Relaxed point defects in Al3In2Cu5O10 (Cmcm)

Each is one defect in a periodic cell, named by the atoms that it adds and removes. Nearby atoms may have rearranged, and its site needn't be the most stable one. Unless it was free, the lattice is the bulk crystal's, which may come from another functional.

O in place of one In atom (Al18Cu30In11O61, charge -1), loosely relaxed in r2SCAN:
120
Lattice="7.5473 7.9164 0 7.5473 -7.9164 0 0 0 -11.4021" pbc="T T T"
In 5.971 5.26 -11.39
In 9.161 5.298 -11.393
O 7.541 -6.326 -10.398
O 6.039 -3.397 -10.408
O 9.07 -3.417 -10.413
O 7.613 -1.16 -10.377
O 4.239 -1.078 -10.4
O 10.687 -0.965 -10.427
O 1.487 -0.716 -10.403
O 13.559 -0.719 -10.411
O 3.228 1.638 -10.408
O 11.891 1.643 -10.416
O 9.048 1.918 -10.418
O 6.054 2.081 -10.403
O 4.327 4.326 -10.398
O 7.581 4.266 -10.398
O 10.756 4.255 -10.404
Cu 7.546 -6.336 -8.568
Cu 6.022 -3.427 -8.573
Cu 9.068 -3.344 -8.576
Cu 7.517 -1.106 -8.598
Cu 4.374 -0.967 -8.612
Cu 10.691 -0.962 -8.581
Cu 1.521 -0.706 -8.569
Cu 13.549 -0.709 -8.569
Cu 3.132 1.682 -8.576
Cu 11.902 1.657 -8.572
Cu 6.025 1.938 -8.611
Cu 9.103 1.934 -8.579
Cu 7.556 4.216 -8.575
Cu 4.338 4.309 -8.569
Cu 10.737 4.277 -8.571
O 5.989 0.046 -8.384
O 7.541 -6.319 -6.723
O 6.03 -3.365 -6.72
O 9.061 -3.382 -6.714
O 7.655 -1.113 -6.743
O 4.237 -1.049 -6.742
O 10.731 -0.972 -6.715
O 1.488 -0.715 -6.712
O 13.575 -0.713 -6.712
O 3.188 1.659 -6.723
O 11.886 1.654 -6.713
O 9.05 1.915 -6.718
O 6.024 2.066 -6.748
O 4.328 4.313 -6.716
O 7.559 4.26 -6.735
O 10.735 4.279 -6.715
In 5.972 0.009 -6.02
In 5.966 -5.279 -5.712
In 9.114 -5.283 -5.698
Al 4.539 -2.636 -5.706
Al 7.541 -2.644 -5.7
Al 10.543 -2.637 -5.72
Al 3.002 -0.004 -5.707
In 9.107 0.003 -5.654
Al 12.08 0 -5.715
Al 15.088 0.001 -5.71
Al 4.542 2.641 -5.707
Al 10.536 2.637 -5.717
Al 7.538 2.651 -5.718
In 5.969 5.283 -5.719
In 9.119 5.281 -5.705
O 6.031 -1.873 -4.771
O 4.394 0.951 -4.776
O 7.473 1.025 -4.772
O 4.339 -4.291 -4.715
O 10.752 -4.305 -4.711
O 7.533 -4.235 -4.695
O 9.066 -1.946 -4.705
O 3.188 -1.661 -4.706
O 11.887 -1.652 -4.716
O 1.513 0.714 -4.71
O 13.578 0.718 -4.714
O 10.746 0.991 -4.704
O 9.043 3.347 -4.714
O 6.034 3.378 -4.715
O 7.538 6.323 -4.694
Cu 4.352 -4.297 -2.856
Cu 10.756 -4.305 -2.851
Cu 7.526 -4.217 -2.852
Cu 9.095 -1.989 -2.856
Cu 6.017 -1.903 -2.892
Cu 3.211 -1.654 -2.863
Cu 11.899 -1.658 -2.854
Cu 1.543 0.695 -2.85
Cu 13.548 0.705 -2.856
Cu 4.424 0.947 -2.899
Cu 7.45 1.067 -2.913
Cu 9.062 3.331 -2.851
Cu 6.023 3.375 -2.868
Cu 7.532 6.34 -2.85
Cu 10.724 0.989 -2.843
O 6.06 -2.071 -1.087
O 4.279 1.035 -1.094
O 7.582 1.143 -1.129
O 4.329 -4.32 -1.016
O 7.578 -4.291 -1.027
O 10.771 -4.284 -1.012
O 9.058 -1.961 -1.026
O 3.221 -1.66 -1.039
O 11.889 -1.656 -1.005
O 1.501 0.689 -1.009
O 13.566 0.703 -1.01
O 10.703 0.962 -1.001
O 6.038 3.397 -1.036
O 9.069 3.397 -1.007
O 7.541 6.31 -1.021
Al 7.494 -2.62 -0.051
In 8.924 -0.002 -0.068
Al 4.615 2.517 -0.058
In 5.968 -5.28 -0.03
In 9.158 -5.312 -0.029
Al 4.632 -2.553 -0.042
Al 10.53 -2.644 0
Al 3.173 0.004 -0.049
Al 12.034 -0.008 -0.009
Al 7.51 2.599 -0.035
Al 10.53 2.629 -0.014
Al 7.555 7.906 -0.008

O in place of one In atom (Al18Cu30In11O61, charge -3), loosely relaxed in r2SCAN:
120
Lattice="7.5473 7.9164 0 7.5473 -7.9164 0 0 0 -11.4021" pbc="T T T"
Al 10.485 2.593 -11.361
In 9.243 5.297 -11.283
O 4.64 -0.466 -10.621
O 7.566 -6.298 -10.411
O 6.106 -3.404 -10.426
O 9.101 -3.377 -10.437
O 10.71 -0.95 -10.441
O 13.602 -0.696 -10.416
O 1.561 -0.642 -10.412
O 11.911 1.617 -10.405
O 3.19 1.758 -10.422
O 8.993 1.855 -10.396
O 6.035 2.107 -10.392
O 7.583 4.292 -10.381
O 4.359 4.373 -10.43
O 7.609 -1.156 -10.338
O 10.567 4.02 -10.252
O 4.037 -1.737 -10.056
Cu 7.565 -6.325 -8.58
Cu 6.045 -3.373 -8.573
Cu 9.087 -3.352 -8.591
Cu 7.585 -1.077 -8.562
Cu 10.702 -0.957 -8.591
Cu 1.56 -0.665 -8.562
Cu 13.575 -0.699 -8.571
Cu 11.9 1.646 -8.554
Cu 3.173 1.713 -8.588
Cu 9.045 1.898 -8.553
Cu 6.031 1.98 -8.594
Cu 7.562 4.225 -8.554
Cu 4.379 4.324 -8.59
Cu 10.665 4.135 -8.457
Cu 4.249 -1.354 -8.34
O 7.549 -6.326 -6.73
O 6.033 -3.366 -6.695
O 9.062 -3.353 -6.725
O 7.551 -1.041 -6.717
O 10.756 -0.973 -6.72
O 1.517 -0.725 -6.691
O 13.593 -0.715 -6.708
O 3.201 1.652 -6.728
O 11.895 1.656 -6.686
O 6.046 1.923 -6.722
O 9.069 1.928 -6.684
O 7.567 4.242 -6.704
O 4.358 4.307 -6.727
O 4.35 -0.988 -6.582
O 10.758 4.28 -6.61
In 5.982 -5.279 -5.71
In 9.13 -5.272 -5.74
Al 7.553 -2.639 -5.726
Al 10.557 -2.636 -5.735
Al 0.005 -0.001 -5.71
Al 3.004 0.005 -5.68
In 5.994 0.01 -5.707
In 9.124 0 -5.716
Al 12.097 0.002 -5.708
Al 4.552 2.641 -5.742
Al 7.552 2.639 -5.71
Al 10.551 2.632 -5.655
In 5.983 5.281 -5.715
In 9.119 5.279 -5.665
Al 4.555 -2.65 -5.626
O 4.375 -4.315 -4.651
O 10.755 -4.289 -4.745
O 7.565 -4.239 -4.72
O 6.064 -1.921 -4.715
O 9.071 -1.925 -4.738
O 3.18 -1.663 -4.652
O 11.9 -1.653 -4.727
O 1.509 0.732 -4.726
O 13.593 0.719 -4.714
O 4.355 1 -4.742
O 7.552 1.045 -4.712
O 10.751 0.972 -4.692
O 9.052 3.35 -4.68
O 6.038 3.361 -4.738
O 7.541 6.33 -4.677
Cu 10.76 -4.256 -2.88
Cu 7.572 -4.23 -2.875
Cu 6.123 -1.916 -2.872
Cu 9.097 -1.938 -2.878
Cu 11.921 -1.647 -2.865
Cu 1.53 0.738 -2.871
Cu 13.571 0.716 -2.854
Cu 4.372 1.078 -2.898
Cu 7.526 1.084 -2.866
Cu 6.036 3.385 -2.878
Cu 4.353 -4.287 -2.789
Cu 3.193 -1.646 -2.809
Cu 10.708 0.98 -2.827
Cu 9.059 3.361 -2.812
Cu 7.585 6.342 -2.824
O 6.177 -2.022 -1.085
O 4.237 1.192 -1.124
O 7.561 1.15 -1.093
O 7.577 -4.279 -1.047
O 10.773 -4.201 -1.04
O 9.092 -1.928 -1.039
O 3.277 -1.618 -0.977
O 11.934 -1.616 -1.019
O 1.508 0.739 -1.031
O 13.586 0.725 -1.009
O 10.707 0.98 -0.985
O 6.061 3.444 -1.043
O 9.07 3.404 -0.973
O 7.623 6.331 -0.991
O 4.323 -4.245 -0.937
In 9.162 -5.246 -0.069
Al 4.762 -2.51 -0.135
Al 3.153 0.135 -0.112
In 5.971 -5.27 -0.007
Al 7.564 -2.609 -0.015
Al 10.565 -2.602 -0.02
Al 0.047 0.017 -0.004
In 8.896 -0.008 -0.044
Al 12.052 0.004 -0.007
Al 4.623 2.613 -0.033
Al 7.493 2.607 0
In 6.022 5.296 -0.006

O in place of one In atom (Al18Cu30In11O61, charge -2, atomic moments summing to 1 μB), loosely relaxed in r2SCAN:
120
Lattice="7.5473 7.9164 0 7.5473 -7.9164 0 0 0 -11.4021" pbc="T T T"
In 5.97 5.261 -11.398
O 7.54 -6.324 -10.399
O 6.036 -3.397 -10.407
O 9.071 -3.418 -10.416
O 7.615 -1.164 -10.378
O 4.246 -1.077 -10.401
O 10.684 -0.963 -10.428
O 1.483 -0.718 -10.401
O 13.558 -0.717 -10.411
O 3.23 1.637 -10.406
O 11.891 1.644 -10.418
O 9.045 1.917 -10.417
O 6.056 2.086 -10.403
O 4.328 4.329 -10.398
O 7.58 4.269 -10.397
O 10.752 4.257 -10.405
Cu 7.546 -6.336 -8.57
Cu 6.02 -3.429 -8.574
Cu 9.069 -3.365 -8.579
Cu 7.495 -1.096 -8.599
Cu 4.383 -0.974 -8.609
Cu 10.689 -0.961 -8.583
Cu 1.516 -0.711 -8.568
Cu 13.546 -0.707 -8.57
Cu 3.138 1.682 -8.575
Cu 11.901 1.656 -8.575
Cu 9.099 1.93 -8.578
Cu 6.029 1.951 -8.607
Cu 7.56 4.22 -8.574
Cu 4.346 4.311 -8.568
Cu 10.731 4.277 -8.572
O 5.98 0.064 -8.32
O 7.541 -6.32 -6.725
O 6.03 -3.369 -6.722
O 9.063 -3.387 -6.717
O 4.232 -1.061 -6.732
O 7.661 -1.119 -6.737
O 10.731 -0.972 -6.718
O 1.487 -0.716 -6.711
O 13.574 -0.714 -6.715
O 3.192 1.656 -6.723
O 11.888 1.653 -6.716
O 9.05 1.915 -6.719
O 6.027 2.082 -6.736
O 4.331 4.315 -6.716
O 7.563 4.264 -6.734
O 10.734 4.275 -6.715
In 5.972 0.01 -6.017
In 5.965 -5.281 -5.704
In 9.119 -5.285 -5.692
Al 4.538 -2.637 -5.699
Al 7.544 -2.645 -5.697
Al 10.544 -2.639 -5.72
Al 3.006 -0.008 -5.701
Al 12.078 -0.001 -5.715
Al 15.089 0 -5.709
Al 4.546 2.643 -5.698
Al 10.537 2.636 -5.716
Al 7.537 2.654 -5.711
In 5.969 5.283 -5.713
In 9.122 5.281 -5.695
In 9.106 -0.001 -5.644
O 6.033 -1.877 -4.776
O 4.396 0.951 -4.782
O 7.473 1.025 -4.779
O 4.34 -4.296 -4.719
O 10.753 -4.305 -4.714
O 7.535 -4.24 -4.702
O 9.072 -1.95 -4.71
O 3.183 -1.666 -4.705
O 11.887 -1.65 -4.72
O 1.512 0.714 -4.713
O 13.577 0.716 -4.718
O 10.747 0.988 -4.708
O 9.045 3.347 -4.719
O 6.037 3.39 -4.712
O 7.537 6.324 -4.698
Cu 4.353 -4.302 -2.857
Cu 10.757 -4.307 -2.851
Cu 7.533 -4.225 -2.855
Cu 9.091 -1.978 -2.86
Cu 6.024 -1.895 -2.895
Cu 3.199 -1.66 -2.864
Cu 11.9 -1.659 -2.856
Cu 1.545 0.699 -2.85
Cu 13.548 0.704 -2.857
Cu 4.43 0.948 -2.901
Cu 7.453 1.057 -2.917
Cu 9.06 3.34 -2.852
Cu 6.026 3.382 -2.867
Cu 7.532 6.337 -2.851
Cu 10.718 0.988 -2.844
O 6.058 -2.075 -1.087
O 4.28 1.036 -1.091
O 7.583 1.145 -1.128
O 4.327 -4.325 -1.013
O 7.579 -4.292 -1.025
O 10.772 -4.284 -1.007
O 9.063 -1.964 -1.026
O 3.208 -1.665 -1.039
O 11.89 -1.653 -1.005
O 1.501 0.689 -1.006
O 13.565 0.704 -1.008
O 10.702 0.961 -0.999
O 6.039 3.405 -1.035
O 9.067 3.398 -1.004
O 7.536 6.313 -1.018
Al 7.494 -2.616 -0.058
Al 3.181 -0.001 -0.054
In 8.918 -0.005 -0.08
Al 4.621 2.517 -0.064
In 5.969 -5.278 -0.043
In 9.161 -5.314 -0.04
Al 10.531 -2.643 -0.004
Al 4.628 -2.546 -0.047
Al 0.008 -0.008 -0.011
Al 12.031 -0.007 -0.012
Al 7.507 2.6 -0.04
Al 10.525 2.631 -0.018
In 9.157 5.298 -0.002

Cu in place of one O atom (Al18Cu31In12O59, charge +1), loosely relaxed in r2SCAN:
120
Lattice="7.5473 7.9164 0 7.5473 -7.9164 0 0 0 -11.4021" pbc="T T T"
Al 7.549 -2.626 -11.396
In 9.128 -0.008 -11.4
In 6.069 -5.316 -11.154
In 9.029 -5.316 -11.148
O 1.449 -0.711 -10.465
O 13.651 -0.71 -10.465
O 6.032 -3.294 -10.36
O 9.067 -3.292 -10.359
O 4.32 -0.997 -10.416
O 7.548 -1.021 -10.377
O 10.779 -0.997 -10.416
O 3.208 1.604 -10.394
O 11.891 1.603 -10.395
O 6.028 1.911 -10.419
O 9.071 1.911 -10.418
O 7.549 4.221 -10.421
O 4.343 4.275 -10.409
O 10.756 4.275 -10.409
Cu 7.544 -7.066 -9.548
Cu 4.355 -0.974 -8.567
Cu 10.742 -0.975 -8.567
Cu 1.575 -0.782 -8.598
Cu 13.521 -0.785 -8.598
Cu 6.017 1.916 -8.567
Cu 9.079 1.916 -8.567
Cu 7.548 4.2 -8.583
Cu 4.363 4.294 -8.558
Cu 10.733 4.294 -8.558
Cu 6.003 -3.261 -8.516
Cu 9.098 -3.256 -8.516
Cu 7.547 -1.01 -8.542
Cu 3.203 1.644 -8.543
Cu 11.892 1.643 -8.544
Cu 7.56 -5.168 -8.396
O 1.519 -0.701 -6.759
O 13.576 -0.701 -6.759
O 7.547 4.235 -6.751
O 7.549 -6.232 -6.748
O 6.046 -3.34 -6.672
O 9.049 -3.341 -6.672
O 4.35 -0.972 -6.716
O 7.547 -1.033 -6.708
O 10.745 -0.973 -6.717
O 3.19 1.679 -6.701
O 11.903 1.679 -6.701
O 6.033 1.927 -6.716
O 9.061 1.927 -6.716
O 4.328 4.301 -6.707
O 10.766 4.302 -6.708
Al 7.548 -7.883 -5.787
Al 4.539 -2.624 -5.684
Al 7.548 -2.617 -5.659
Al 10.554 -2.624 -5.684
Al 3.003 0.015 -5.723
In 5.973 0.015 -5.703
In 9.121 0.014 -5.703
Al 12.092 0.014 -5.724
Al 4.543 2.649 -5.704
Al 7.547 2.646 -5.72
Al 10.551 2.649 -5.704
In 5.973 5.283 -5.743
In 9.121 5.283 -5.743
In 5.976 -5.263 -5.647
In 9.121 -5.262 -5.644
O 7.547 6.341 -4.785
O 4.339 -4.28 -4.681
O 10.756 -4.279 -4.679
O 6.03 -1.901 -4.693
O 9.065 -1.9 -4.691
O 3.187 -1.64 -4.725
O 11.907 -1.641 -4.725
O 1.499 0.712 -4.74
O 13.595 0.711 -4.741
O 4.34 0.992 -4.715
O 10.755 0.992 -4.716
O 7.547 1.057 -4.698
O 6.039 3.371 -4.728
O 9.055 3.371 -4.728
O 7.547 -4.211 -4.633
Cu 7.549 6.261 -2.967
Cu 3.171 -1.666 -2.873
Cu 11.925 -1.666 -2.873
Cu 1.521 0.762 -2.886
Cu 13.576 0.761 -2.887
Cu 4.352 0.976 -2.868
Cu 10.744 0.975 -2.868
Cu 7.548 1.056 -2.861
Cu 6.005 3.344 -2.877
Cu 9.091 3.344 -2.876
Cu 4.431 -4.34 -2.815
Cu 10.665 -4.34 -2.814
Cu 7.549 -4.243 -2.78
Cu 6.023 -1.927 -2.841
Cu 9.074 -1.925 -2.84
O 7.55 6.17 -1.138
O 6.041 -1.93 -0.991
O 9.057 -1.928 -0.991
O 3.185 -1.679 -1.016
O 11.913 -1.68 -1.016
O 1.481 0.729 -1.023
O 13.618 0.727 -1.024
O 4.332 0.957 -1.016
O 7.549 1.02 -1.024
O 10.766 0.957 -1.016
O 6.014 3.319 -1.022
O 9.085 3.319 -1.022
O 4.436 -4.354 -0.95
O 10.663 -4.354 -0.948
O 7.55 -4.261 -0.934
Al 7.55 7.771 -0.359
Al 4.56 -2.671 -0.013
Al 10.538 -2.672 -0.013
Al 3.011 -0.012 -0.038
In 5.97 -0.008 0
Al 12.086 -0.012 -0.039
Al 4.507 2.613 -0.024
Al 7.549 2.608 -0.021
Al 10.591 2.613 -0.024
In 5.964 5.216 -0.022
In 9.136 5.218 -0.021

Cu in place of one O atom (Al18Cu31In12O59, charge -1), loosely relaxed in r2SCAN:
120
Lattice="7.5473 7.9164 0 7.5473 -7.9164 0 0 0 -11.4021" pbc="T T T"
In 6.034 -5.338 -11.4
In 9.088 -0.003 -11.397
In 9.106 5.259 -11.394
In 8.953 -5.336 -10.787
O 1.435 -0.714 -10.463
O 6.014 -3.312 -10.408
O 9.04 -3.186 -10.36
O 4.306 -1.019 -10.433
O 7.499 -1.002 -10.394
O 10.734 -0.991 -10.431
O 13.563 -0.745 -10.445
O 3.301 1.556 -10.397
O 11.776 1.591 -10.443
O 6.029 1.915 -10.432
O 9.016 1.929 -10.439
O 7.514 4.225 -10.426
O 4.327 4.275 -10.394
O 10.734 4.269 -10.438
Cu 7.012 -6.719 -9.512
Cu 6.048 -3.357 -8.562
Cu 4.358 -0.979 -8.581
Cu 7.532 -1.044 -8.561
Cu 10.731 -1.001 -8.582
Cu 13.541 -0.812 -8.587
Cu 1.433 -0.512 -8.598
Cu 11.929 1.643 -8.604
Cu 6.014 1.918 -8.578
Cu 9.061 1.942 -8.59
Cu 7.506 4.203 -8.59
Cu 10.768 4.276 -8.59
Cu 9.088 -3.262 -8.495
Cu 3.312 1.602 -8.516
Cu 4.355 4.289 -8.543
Cu 8.51 -5.674 -8.245
O 7.554 4.242 -6.754
O 6.072 -3.346 -6.698
O 4.367 -0.975 -6.722
O 7.569 -1.038 -6.723
O 10.767 -0.977 -6.729
O 1.531 -0.674 -6.725
O 13.605 -0.726 -6.746
O 11.929 1.671 -6.748
O 6.06 1.934 -6.718
O 9.078 1.938 -6.737
O 4.352 4.296 -6.683
O 10.782 4.3 -6.738
O 7.61 -6.265 -6.607
O 9.083 -3.349 -6.625
O 3.232 1.677 -6.639
Al 12.111 0.012 -5.754
In 9.141 5.298 -5.787
In 6.011 -5.266 -5.708
Al 4.571 -2.631 -5.719
Al 7.569 -2.625 -5.677
Al 10.569 -2.625 -5.68
Al 0.031 0.019 -5.728
Al 3.03 0.009 -5.703
In 5.999 0.011 -5.73
In 9.141 0.015 -5.74
Al 4.571 2.647 -5.689
Al 7.573 2.653 -5.729
Al 10.577 2.653 -5.739
In 5.993 5.286 -5.715
In 9.158 -5.262 -5.512
O 13.586 0.698 -4.764
O 10.769 1.002 -4.756
O 4.366 -4.291 -4.728
O 6.049 -1.899 -4.717
O 9.078 -1.874 -4.697
O 3.213 -1.666 -4.736
O 11.914 -1.639 -4.732
O 1.556 0.684 -4.658
O 4.395 0.976 -4.703
O 7.578 1.059 -4.721
O 6.071 3.367 -4.724
O 9.08 3.382 -4.75
O 7.577 6.32 -4.748
O 10.804 -4.266 -4.628
O 7.545 -4.191 -4.613
Cu 4.375 -4.309 -2.868
Cu 6.022 -1.921 -2.865
Cu 9.065 -1.872 -2.852
Cu 3.16 -1.687 -2.88
Cu 11.887 -1.667 -2.877
Cu 13.497 0.613 -2.933
Cu 4.381 0.952 -2.869
Cu 10.712 0.967 -2.902
Cu 7.56 1.058 -2.881
Cu 6.01 3.342 -2.874
Cu 9.082 3.379 -2.89
Cu 7.582 6.283 -2.918
Cu 10.652 -4.344 -2.757
Cu 7.648 -4.209 -2.765
Cu 1.536 0.79 -2.804
O 13.511 0.585 -1.11
O 10.696 0.959 -1.055
O 7.529 6.228 -1.088
O 4.375 -4.337 -1.011
O 6.019 -1.925 -1.02
O 9.026 -1.889 -1.016
O 3.163 -1.673 -1.027
O 11.847 -1.709 -1.025
O 1.448 0.78 -0.956
O 4.324 0.95 -1.042
O 7.52 1.033 -1.047
O 5.986 3.33 -1.026
O 9.042 3.353 -1.034
O 10.629 -4.361 -0.905
O 7.632 -4.23 -0.937
Al 7.507 7.846 -0.22
Al 12.034 -0.025 -0.056
Al 4.546 -2.668 -0.02
Al 10.491 -2.686 -0.019
Al 7.534 -2.629 -0.002
Al 2.969 0.008 -0.033
In 5.935 -0.003 -0.013
Al 4.463 2.614 -0.023
Al 7.515 2.622 -0.037
Al 10.54 2.618 -0.047
In 5.925 5.237 -0.034

Cu in place of one In atom (Al18Cu31In11O60, charge -1, atomic moments summing to 1 μB), loosely relaxed in r2SCAN:
120
Lattice="7.5473 7.9164 0 7.5473 -7.9164 0 0 0 -11.4021" pbc="T T T"
In 9.134 -5.275 -11.39
Al 4.592 2.601 -11.367
Al 7.498 2.616 -11.359
In 5.979 5.278 -11.378
O 7.55 -6.327 -10.398
O 6.038 -3.385 -10.421
O 9.034 -3.335 -10.417
O 4.448 -0.954 -10.449
O 7.432 -1.019 -10.441
O 10.711 -0.966 -10.412
O 1.548 -0.718 -10.41
O 13.579 -0.711 -10.403
O 3.211 1.656 -10.397
O 11.893 1.656 -10.415
O 9.05 1.921 -10.392
O 4.326 4.322 -10.391
O 7.57 4.265 -10.375
O 10.76 4.306 -10.42
O 6.038 2.022 -10.343
Cu 7.549 -6.348 -8.562
Cu 6.021 -3.364 -8.577
Cu 9.058 -3.327 -8.569
Cu 7.458 -1.029 -8.602
Cu 10.716 -0.973 -8.561
Cu 4.445 -0.948 -8.596
Cu 1.559 -0.717 -8.561
Cu 13.559 -0.712 -8.553
Cu 11.901 1.658 -8.563
Cu 10.736 4.311 -8.572
Cu 3.212 1.65 -8.546
Cu 9.063 1.921 -8.542
Cu 6.021 1.954 -8.525
Cu 7.557 4.23 -8.54
Cu 4.354 4.308 -8.543
O 7.552 -6.323 -6.722
O 6.037 -3.364 -6.721
O 9.061 -3.356 -6.711
O 4.354 -0.974 -6.725
O 7.547 -1.035 -6.744
O 10.747 -0.979 -6.704
O 1.515 -0.716 -6.702
O 13.585 -0.718 -6.698
O 3.213 1.658 -6.688
O 11.89 1.655 -6.707
O 6.042 1.928 -6.667
O 9.048 1.923 -6.684
O 7.546 4.238 -6.697
O 4.348 4.296 -6.687
O 10.743 4.296 -6.714
In 5.976 -5.281 -5.713
In 9.123 -5.277 -5.708
Al 4.547 -2.636 -5.729
Al 7.546 -2.639 -5.73
Al 10.549 -2.636 -5.703
Al 0.005 0.003 -5.703
Al 3.012 0.002 -5.703
In 5.976 0.001 -5.703
In 9.114 0.002 -5.702
Al 12.088 0.002 -5.703
Al 4.547 2.64 -5.677
Al 7.546 2.642 -5.675
Al 10.549 2.64 -5.703
In 5.974 5.283 -5.693
In 9.124 5.281 -5.7
O 4.348 -4.293 -4.72
O 10.742 -4.292 -4.693
O 7.546 -4.235 -4.708
O 6.041 -1.925 -4.737
O 9.049 -1.919 -4.721
O 3.213 -1.654 -4.718
O 11.89 -1.651 -4.699
O 1.515 0.719 -4.704
O 13.585 0.721 -4.708
O 4.353 0.978 -4.68
O 7.546 1.037 -4.66
O 10.747 0.984 -4.702
O 6.037 3.367 -4.683
O 9.06 3.36 -4.695
O 7.551 6.326 -4.687
Cu 4.354 -4.307 -2.864
Cu 7.558 -4.229 -2.866
Cu 6.021 -1.952 -2.88
Cu 9.064 -1.919 -2.863
Cu 3.212 -1.648 -2.86
Cu 13.559 0.713 -2.853
Cu 10.736 -4.309 -2.835
Cu 11.901 -1.657 -2.843
Cu 1.558 0.718 -2.846
Cu 4.443 0.951 -2.81
Cu 7.457 1.028 -2.802
Cu 10.716 0.974 -2.844
Cu 9.058 3.329 -2.837
Cu 6.021 3.365 -2.828
Cu 7.549 6.349 -2.847
O 6.039 -2.023 -1.062
O 4.323 -4.322 -1.015
O 7.571 -4.266 -1.03
O 10.762 -4.305 -0.988
O 9.051 -1.922 -1.013
O 3.212 -1.657 -1.007
O 11.893 -1.656 -0.991
O 1.546 0.717 -0.996
O 13.58 0.711 -1.002
O 4.446 0.955 -0.958
O 7.43 1.017 -0.963
O 10.71 0.965 -0.994
O 9.033 3.334 -0.989
O 6.037 3.383 -0.984
O 7.549 6.324 -1.012
In 5.976 -5.276 -0.027
Al 4.594 -2.601 -0.038
Al 7.499 -2.617 -0.045
Al 10.535 -2.632 -0.002
Al 0.023 -0.003 -0.002
Al 3.094 0 -0.002
Cu 5.964 0 -0.005
In 9.028 0 0
Al 12.065 0 -0.002
Al 10.535 2.63 -0.002
In 9.128 5.276 -0.016

Al in place of one O atom (Al19Cu30In12O59, charge +1), loosely relaxed in r2SCAN:
120
Lattice="7.5473 7.9164 0 7.5473 -7.9164 0 0 0 -11.4021" pbc="T T T"
Al 4.593 -2.617 -11.38
Al 7.535 -2.608 -11.372
Al 10.521 -2.613 -11.383
Al 0.015 0.013 -11.381
Al 12.082 0.015 -11.368
Al 7.528 2.609 -11.357
Al 10.577 2.631 -11.376
In 5.979 5.312 -11.384
In 9.057 0 -11.286
In 9.11 5.238 -11.34
Al 5.951 0.098 -11.136
In 9.299 -5.342 -10.86
O 6.044 -3.362 -10.396
O 10.743 -0.953 -10.369
O 4.5 -0.853 -10.442
O 7.324 -0.905 -10.373
O 1.57 -0.735 -10.385
O 13.587 -0.725 -10.379
O 11.915 1.677 -10.398
O 5.975 1.798 -10.369
O 9.055 1.945 -10.377
O 7.509 4.201 -10.358
O 4.371 4.305 -10.38
O 10.777 4.323 -10.391
O 7.479 -6.366 -10.34
O 9.036 -3.196 -10.333
Cu 3.033 1.803 -8.708
Cu 4.413 -0.881 -8.567
Cu 7.446 -6.367 -8.506
Cu 6.029 -3.403 -8.538
Cu 9.057 -3.232 -8.491
Cu 7.396 -1.014 -8.528
Cu 10.745 -0.969 -8.518
Cu 1.571 -0.657 -8.531
Cu 13.549 -0.725 -8.521
Cu 11.934 1.681 -8.532
Cu 5.937 1.89 -8.513
Cu 9.083 1.969 -8.524
Cu 7.497 4.206 -8.519
Cu 4.347 4.285 -8.52
Cu 10.759 4.302 -8.538
O 3.165 1.687 -6.755
O 7.512 -6.315 -6.675
O 6.038 -3.393 -6.685
O 4.338 -0.963 -6.708
O 7.51 -1.037 -6.691
O 10.734 -0.974 -6.668
O 1.493 -0.685 -6.679
O 13.566 -0.717 -6.665
O 11.883 1.663 -6.67
O 6.018 1.939 -6.667
O 9.049 1.959 -6.678
O 4.319 4.31 -6.663
O 7.523 4.257 -6.686
O 10.742 4.307 -6.689
O 9.035 -3.332 -6.647
In 9.105 -5.273 -5.714
Al 4.533 -2.636 -5.713
Al 7.532 -2.646 -5.669
Al 10.525 -2.62 -5.654
Al 2.981 0.033 -5.711
In 5.948 0.024 -5.701
In 9.1 0.017 -5.723
Al 12.071 0.009 -5.675
Al 15.072 0.009 -5.67
Al 10.537 2.648 -5.687
Al 4.505 2.658 -5.699
Al 7.535 2.667 -5.674
In 5.953 5.289 -5.66
In 9.111 5.306 -5.713
In 5.968 -5.276 -5.638
O 4.318 -4.299 -4.677
O 10.707 -4.269 -4.655
O 6.018 -1.988 -4.701
O 9.024 -1.886 -4.667
O 3.199 -1.637 -4.699
O 11.869 -1.645 -4.662
O 1.475 0.738 -4.664
O 13.559 0.711 -4.666
O 4.259 1.044 -4.705
O 10.721 0.994 -4.671
O 7.585 1.079 -4.664
O 6.015 3.362 -4.672
O 9.052 3.405 -4.676
O 7.543 6.326 -4.657
O 7.561 -4.254 -4.604
Cu 4.297 -4.359 -2.834
Cu 10.627 -4.245 -2.793
Cu 6.054 -2.602 -2.831
Cu 9.032 -1.846 -2.816
Cu 3.187 -1.672 -2.848
Cu 11.881 -1.647 -2.818
Cu 13.562 0.687 -2.825
Cu 1.45 0.784 -2.798
Cu 10.665 0.96 -2.818
Cu 8.028 1.232 -2.766
Cu 3.885 1.322 -2.773
Cu 6.011 3.335 -2.828
Cu 9.096 3.45 -2.829
Cu 7.577 6.336 -2.821
Cu 7.759 -4.353 -2.75
In 5.909 -0.14 -2.673
O 4.361 -4.305 -0.993
O 6.038 -1.865 -0.963
O 9.024 -1.858 -0.962
O 3.218 -1.701 -0.983
O 11.879 -1.652 -0.972
O 13.579 0.694 -0.986
O 10.695 0.973 -0.966
O 9.043 3.331 -0.982
O 6.065 3.355 -0.972
O 7.584 6.316 -0.98
O 7.689 -4.268 -0.904
O 10.734 -4.292 -0.938
O 1.547 0.736 -0.938
O 7.37 0.955 -0.872
O 4.343 1.008 -0.747
Al 3.001 -0.103 -0.064
In 6.04 -5.275 -0.038
Al 4.598 2.724 -0.023
